Ca2YRuO6 (C2/m)

Ca2YRuO6 was derived from Sr2ScRuO6 (C2/m; itself a constructed crystal) by replacing Sr by Ca, then replacing Sc by Y.

Structure relaxed by HSE06 in the program VASP. Relaxed separately: r2SCAN (VASP) and the machine-learned potential SevenNet-0.

Computing times, on virtual CPUs of a shared Intel Xeon server
Method | k-points | One run
HSE06 (VASP) | 2×2×2 | not given
r2SCAN (VASP) | 7×7×7 | not given
SevenNet-0 | n/a | under 1 s on 1 CPU
PBEsol+DMFT (w2dynamics) | 8×8×8 | 26 min on 8 CPUs
One run is the wall time to compute the 10-atom cell from scratch, at fixed geometry with those k-points, plus any analysis of its bands, orbitals and charges, which differs between methods. Semilocal runs correct the energies, forces and stresses of HSE06 (VASP) for a coarse k-mesh, and a single run's time leaves them out. DMFT's k-points and times are for primitive cells, which can have fewer atoms, and one run covers its bands and all the iterations of its loop.

A machine-learned potential finds that this structure, once disturbed, distorts and gains at least 24 meV per atom. The HSE06 k-mesh is coarse, which can put its gap about 0.1 eV off. Bulk Ca2YRuO6 was computed with parallel spins. At its relaxed geometry under PBEsol, one antiparallel start ends about 60 meV per magnetic atom lower, so the moment, gap and stability given are not the ground state's.

data_Ca2YRuO6
_symmetry_space_group_name_H-M 'C2/m'
_symmetry_Int_Tables_number 12
_cell_length_a 9.648
_cell_length_b 5.69
_cell_length_c 5.65
_cell_angle_alpha 90
_cell_angle_beta 124.09
_cell_angle_gamma 90
loop_
_atom_site_label
_atom_site_fract_x
_atom_site_fract_y
_atom_site_fract_z
O1 0.2716 0 0.1584
O2 0.0638 0.2623 0.3326
Y1 0 0 0
Ca1 0.2469 0 0.7205
Ru1 0 0.5 0.5

Property | HSE06 | r2SCAN | SevenNet-0
Band gap (eV) | 2.14 | 0.88 | n/a
Formation energy (eV/atom) | −2.577 | −2.744 | −2.446
Spin moment per atom (μB) | 0.30 | 0.30 | n/a
Volume per atom (Å³) | 12.84 | 12.97 | 13.35
Bulk modulus (GPa) | n/a | n/a | 138
Harmonic-mean electron mass (m_e) | n/a | 0.947 | n/a

In HSE06 the valence edge is mainly O p and Ru d; the conduction edge is mainly Ru d. PBEsol in the program VASP disagrees on the band gap, giving 0.00 eV. Dynamical mean-field theory (PBEsol+DMFT in w2dynamics; U = 4.8 eV and J = 0.62 eV on Ru d; a static U of 8 eV on O p) describes the paramagnet at 600 K. Such results depend on U and J, and a gap is typically 0.6 eV off. The paramagnet is an insulator, whose states are 53% Ru d just below the gap and 75% just above. It has a gap of about 1.2 eV and unscreened d moments of up to 2.4 μB.

At 0 K, SevenNet-0 finds it unstable, with imaginary vibration in a supercell of 80 atoms (down to 106i cm⁻¹).